Relaxed point defects in Cu2GaAlTe4 (I-4)

Each is one defect in a periodic cell, named by the atoms that it adds and removes. Nearby atoms may have rearranged, and its site needn't be the most stable one. Unless it was free, the lattice is the bulk crystal's, which may come from another functional.

One interstitial Ag atom (AgAl6Cu12Ga6Te24, charge -1), loosely relaxed in r2SCAN+rVV10:
49
Lattice="9.0138 3.0046 5.9779 3.0046 9.0138 -5.9779 -3.0046 9.0138 5.9779" pbc="T T T"
Cu 2.908 6.042 -2.996
Al 5.963 9.115 -2.955
Cu 2.98 12.097 -2.984
Te 7.549 10.539 -1.557
Te 4.446 7.513 -1.521
Te 4.519 13.506 -1.493
Te 1.435 4.61 -1.425
Te 1.477 10.716 -1.429
Cu 6.082 11.986 -0.064
Ga 2.966 9.069 -0.019
Ga 2.998 15.088 -0.039
Ga 2.921 3.036 0.065
Ag 7.992 9.859 1.135
Te 1.355 1.528 1.503
Te 4.497 4.538 1.493
Te 1.406 7.58 1.5
Te 4.527 10.584 1.474
Te 1.446 13.6 1.497
Te 7.409 13.575 1.474
Te 4.49 16.591 1.498
Te 7.164 7.287 1.562
Te 10.598 10.748 1.57
Cu 5.964 15.072 2.931
Cu 5.949 3.076 2.985
Al 2.981 6.08 2.992
Al 8.955 6.076 2.984
Cu -0.048 9.063 2.988
Cu 5.98 9.078 2.968
Al 2.96 12.053 2.991
Al 9.015 12.175 3.037
Te 4.475 13.619 4.435
Te 7.426 16.564 4.402
Te 7.474 4.478 4.476
Te -1.554 7.602 4.452
Te 4.437 7.659 4.513
Te 1.43 10.526 4.487
Te 7.492 10.54 4.462
Cu 2.839 14.951 5.849
Cu 9.006 3.079 5.912
Ga 5.983 6.063 5.959
Cu 2.925 9.086 5.995
Cu 8.966 9.102 5.99
Ga 5.936 12.047 5.981
Cu 8.917 15.147 5.97
Ga 7.188 16.892 7.181
Te 7.549 7.575 7.454
Te 4.396 10.569 7.482
Te 7.518 13.537 7.462
Al 5.956 9.022 8.959

One interstitial Ag atom (AgAl6Cu12Ga6Te24, atomic moments summing to 0.7 μB), relaxed in r2SCAN+rVV10:
49
Lattice="9.0138 3.0046 5.9779 3.0046 9.0138 -5.9779 -3.0046 9.0138 5.9779" pbc="T T T"
Al 5.942 9.022 -3.048
Cu 2.997 12.028 -2.999
Cu 3.011 6.004 -2.932
Te 7.297 10.745 -1.692
Te 4.538 7.447 -1.483
Te 1.517 10.596 -1.469
Te 4.498 13.472 -1.503
Te 1.479 4.503 -1.427
Ga 8.896 9.21 -0.173
Cu 0.002 6.029 0.002
Ga 3.017 9.002 0.002
Cu 5.963 12.051 0.03
Ga 3.04 15.065 -0.015
Cu 0.026 12.006 0.05
Te 4.587 4.568 1.439
Te 1.39 1.509 1.453
Te 1.456 7.502 1.498
Te 7.486 7.459 1.528
Te 4.595 10.485 1.499
Te 10.621 10.594 1.541
Te 1.547 13.524 1.533
Te 7.45 13.5 1.506
Te 4.579 16.545 1.512
Al 3.018 5.997 2.987
Cu 0.048 8.992 3.012
Cu 6.034 8.975 2.982
Al 3.056 11.968 3.024
Al 9.035 12.04 3.02
Cu 6.007 15.003 2.97
Al 8.938 5.906 3.082
Te 7.548 16.439 4.428
Te 7.426 4.358 4.525
Te -1.501 7.569 4.468
Te 4.507 7.562 4.476
Te 1.533 10.435 4.503
Te 7.533 10.438 4.458
Te 4.543 13.555 4.48
Cu 3.074 15.032 5.938
Ga 5.987 6 5.99
Cu 3.039 9.001 5.993
Ga 0.041 11.986 6.023
Ga 6.023 11.967 5.976
Te 7.586 7.508 7.445
Ag 7.46 16.578 7.449
Te 4.454 10.5 7.495
Te 7.564 13.455 7.529
Cu 2.974 12.047 8.882
Al 6.039 8.988 8.96
Cu 6.024 12.006 11.919

One interstitial Ag atom (AgAl12Cu24Ga12Te48, charge +1), relaxed in r2SCAN+rVV10:
97
Lattice="-9.0138 -9.0138 -5.9779 9.0138 -9.0138 -5.9779 6.0092 -6.0092 11.9557" pbc="T T T"
Te 1.44 -16.513 -10.455
Cu 0.001 -15.023 -8.955
Te -1.504 -16.457 -7.469
Te 1.502 -13.587 -7.463
Ga 5.935 -11.935 -6.071
Cu -3 -15.02 -5.973
Cu 2.997 -15.04 -5.981
Ga -5.956 -11.977 -6.022
Ga -0.007 -12.017 -5.977
Te 4.433 -19.534 -4.482
Te 1.553 -16.527 -4.479
Te -1.566 -13.519 -4.478
Te 4.426 -13.528 -4.479
Ag 7.513 -13.537 -4.473
Te -4.431 -10.503 -4.475
Te 1.56 -10.518 -4.479
Te 7.544 -10.449 -4.513
Te -1.563 -7.517 -4.487
Te 4.43 -7.51 -4.477
Cu 2.969 -18.054 -2.998
Al -0.01 -15.026 -2.987
Cu -3.004 -12.017 -2.989
Cu 2.999 -12.014 -2.987
Cu 9.004 -11.993 -2.972
Al -6.021 -9.016 -3.003
Al -0.007 -9.017 -2.994
Al 5.979 -8.987 -2.958
Cu -3.028 -6.037 -3.012
Cu 2.996 -6.004 -2.985
Al 5.933 -15.106 -2.904
Te -1.522 -4.549 -1.561
Te 1.484 -19.482 -1.493
Te -4.498 -13.454 -1.488
Te 1.497 -13.46 -1.506
Te -1.492 -10.591 -1.504
Te 4.491 -10.571 -1.493
Te 10.512 -10.576 -1.492
Te -4.52 -7.458 -1.502
Te 1.495 -7.452 -1.501
Te 4.52 -4.578 -1.506
Te 4.437 -16.643 -1.448
Te 7.474 -13.491 -1.433
Cu 0.002 -18.026 -0.002
Cu 6.003 -18.047 0.014
Ga 9.051 -15.052 0.033
Ga -2.991 -15.017 0.004
Ga 2.971 -15.011 0.025
Cu 0.004 -12.026 -0.004
Cu 5.981 -11.994 0.02
Ga -3.03 -9.049 -0.036
Ga 2.996 -9.007 0.021
Ga 8.998 -9.014 0.008
Cu 0.015 -6.03 -0.004
Te 4.565 -19.541 1.507
Te 1.421 -16.527 1.51
Te 7.435 -16.528 1.493
Te -1.437 -13.512 1.5
Te 4.562 -13.523 1.503
Te 10.581 -13.509 1.503
Te 1.439 -10.527 1.499
Te 7.443 -10.517 1.507
Te -1.472 -7.574 1.534
Te 4.582 -7.515 1.5
Te 1.541 -4.495 1.499
Al 3.005 -18.026 2.983
Al 8.984 -18.047 2.97
Cu -0.003 -15.008 2.992
Cu 5.999 -15.031 2.989
Cu 12.029 -15.012 2.972
Al -3.008 -12.018 2.983
Al 3.007 -12.017 2.997
Al 8.998 -12.027 2.996
Cu 0.019 -9.046 3.015
Cu 6.006 -9.018 3
Al 3.046 -6.035 3.024
Te 10.449 -16.405 4.423
Te 4.5 -16.467 4.478
Te -1.504 -16.448 4.481
Te 1.51 -13.584 4.482
Te 7.492 -13.583 4.48
Te 13.518 -13.576 4.477
Te -1.514 -10.462 4.486
Te 4.498 -10.448 4.485
Te 1.512 -7.584 4.483
Te 7.511 -7.577 4.484
Cu -2.986 -14.99 5.96
Cu 3.009 -15.024 5.973
Cu 8.988 -15.007 5.986
Ga 0.005 -12.024 5.972
Ga 6.001 -12.009 5.978
Ga 12.011 -12.019 5.982
Cu 3.007 -9.013 5.988
Cu 3.003 -3.008 5.973
Te 1.56 -10.514 7.472
Te 7.581 -10.516 7.467
Te 4.451 -7.508 7.471
Al 6.042 -8.989 8.939

One interstitial Ag atom (AgAl6Cu12Ga6Te24, charge +1), loosely relaxed in HSE06:
49
Lattice="9.0138 3.0046 5.9779 3.0046 9.0138 -5.9779 -3.0046 9.0138 5.9779" pbc="T T T"
Cu 3.01 6.037 -2.966
Cu 3.004 12.027 -2.992
Te 7.426 10.595 -1.557
Te 1.47 4.5 -1.452
Te 4.51 7.476 -1.484
Te 1.514 10.543 -1.511
Te 4.517 13.484 -1.511
Ga 8.943 9.103 -0.102
Ga 3.001 9.013 0.018
Cu 0.033 11.987 -0.02
Cu 5.993 12.039 0.01
Ga 3.049 15.054 -0.033
Te 1.459 1.513 1.492
Te 4.56 4.521 1.491
Te 1.473 7.501 1.502
Te 7.479 7.503 1.499
Te 4.563 10.506 1.492
Te 10.533 10.563 1.465
Te 1.55 13.528 1.5
Te 7.462 13.518 1.509
Te 4.561 16.541 1.49
Al 3.018 6.007 2.99
Cu 0.045 9 3.005
Cu 6.019 9.014 2.987
Al 3.04 11.988 3.008
Al 8.99 12.03 3.01
Cu 5.986 15.013 2.973
Al 2.973 18.004 2.954
Al 8.94 5.914 3.08
Te 7.508 16.514 4.426
Te 7.444 4.405 4.529
Te 4.516 7.549 4.469
Te -1.491 7.559 4.473
Te 1.529 10.47 4.486
Te 7.518 10.469 4.48
Te 4.513 13.557 4.476
Ga 5.986 6.018 5.999
Cu -2.968 9.023 5.965
Cu 3.033 9.013 5.973
Cu 9.007 9.034 5.989
Ga 0.045 11.996 5.999
Ga 6.001 12.006 5.958
Cu 3.018 15.017 5.963
Te 7.563 7.506 7.464
Te 4.481 10.515 7.474
Te 7.539 13.475 7.519
Ag 7.518 16.508 7.476
Al 6.053 9.033 8.94
Cu 2.985 12.001 8.934

One interstitial Ag atom (AgAl6Cu12Ga6Te24, atomic moments summing to 0.7 μB), loosely relaxed in HSE06:
49
Lattice="9.0138 3.0046 5.9779 3.0046 9.0138 -5.9779 -3.0046 9.0138 5.9779" pbc="T T T"
Al 5.936 9.031 -3.052
Cu 2.994 12.027 -3.003
Cu 3.029 6.013 -2.918
Te 7.283 10.749 -1.719
Te 1.467 4.475 -1.457
Te 4.556 7.475 -1.472
Te 1.517 10.569 -1.473
Te 4.504 13.487 -1.513
Ga 8.874 9.229 -0.177
Cu 0.013 6.025 -0.001
Ga 3.019 9.004 0.003
Cu 0.031 12 0.033
Cu 5.964 12.052 0.033
Ga 3.037 15.053 -0.025
Te 1.416 1.521 1.442
Te 4.547 4.566 1.442
Te 7.516 7.447 1.543
Te 1.482 7.504 1.503
Te 4.574 10.481 1.51
Te 1.554 13.525 1.533
Te 7.482 13.494 1.518
Te 4.542 16.538 1.513
Te 10.606 10.581 1.55
Al 3.018 6.004 2.995
Cu 0.044 8.993 3.013
Cu 6.043 8.974 2.992
Al 3.056 11.975 3.02
Al 9.046 12.028 3.023
Cu 6.005 15.003 2.97
Al 8.919 5.89 3.092
Te 7.541 16.464 4.431
Te 7.422 4.357 4.538
Te -1.504 7.545 4.468
Te 4.504 7.547 4.484
Te 1.537 10.46 4.492
Te 7.538 10.463 4.469
Te 4.538 13.537 4.481
Ga 5.987 5.995 5.992
Cu -2.987 8.994 5.953
Cu 3.028 9.003 5.998
Ga 0.04 11.995 6.003
Ga 6.028 11.983 5.977
Cu 3.074 15.028 5.954
Te 7.565 7.507 7.439
Ag 7.463 16.587 7.442
Te 4.495 10.494 7.489
Te 7.541 13.474 7.536
Cu 2.981 12.048 8.858
Al 6.044 8.976 8.964

One interstitial Ag atom (AgAl6Cu12Ga6Te24, charge -1), relaxed in HSE06:
49
Lattice="9.0138 3.0046 5.9779 3.0046 9.0138 -5.9779 -3.0046 9.0138 5.9779" pbc="T T T"
Cu 2.916 6.063 -2.972
Al 5.958 9.133 -2.964
Cu 2.982 12.101 -3.005
Te 7.526 10.569 -1.592
Te 4.467 7.55 -1.515
Te 4.497 13.542 -1.491
Te 1.424 4.579 -1.443
Te 1.507 10.687 -1.429
Cu 6.052 12.008 -0.073
Ga 2.924 3.028 0.045
Ga 2.985 9.071 0.001
Ga 2.979 15.098 -0.022
Ag 7.955 9.86 1.037
Te 1.368 1.525 1.482
Te 4.465 4.557 1.474
Te 1.446 7.582 1.513
Te 4.506 10.598 1.492
Te 1.445 13.599 1.508
Te 7.434 13.557 1.492
Te 4.457 16.596 1.507
Te 7.195 7.299 1.588
Te 10.552 10.729 1.58
Cu 5.962 15.074 2.925
Cu 5.955 3.093 2.951
Al 2.984 6.076 3.004
Al 8.929 6.05 3.013
Cu -0.046 9.071 2.98
Cu 5.969 9.076 2.987
Al 2.952 12.063 3.002
Al 9.031 12.173 3.055
Te -1.553 7.584 4.444
Te 4.48 13.597 4.441
Te 7.44 16.57 4.391
Te 7.459 4.476 4.496
Te 4.444 7.622 4.522
Te 1.448 10.534 4.492
Te 7.51 10.556 4.463
Cu 8.994 3.049 5.924
Cu 2.856 14.967 5.852
Ga 5.975 6.049 5.976
Cu 2.94 9.074 6.012
Cu 8.985 9.1 6
Ga 5.952 12.041 5.974
Cu 8.934 15.121 5.95
Ga 7.189 16.885 7.168
Te 7.526 7.574 7.443
Te 4.433 10.565 7.483
Te 7.485 13.552 7.468
Al 5.966 9.013 8.959
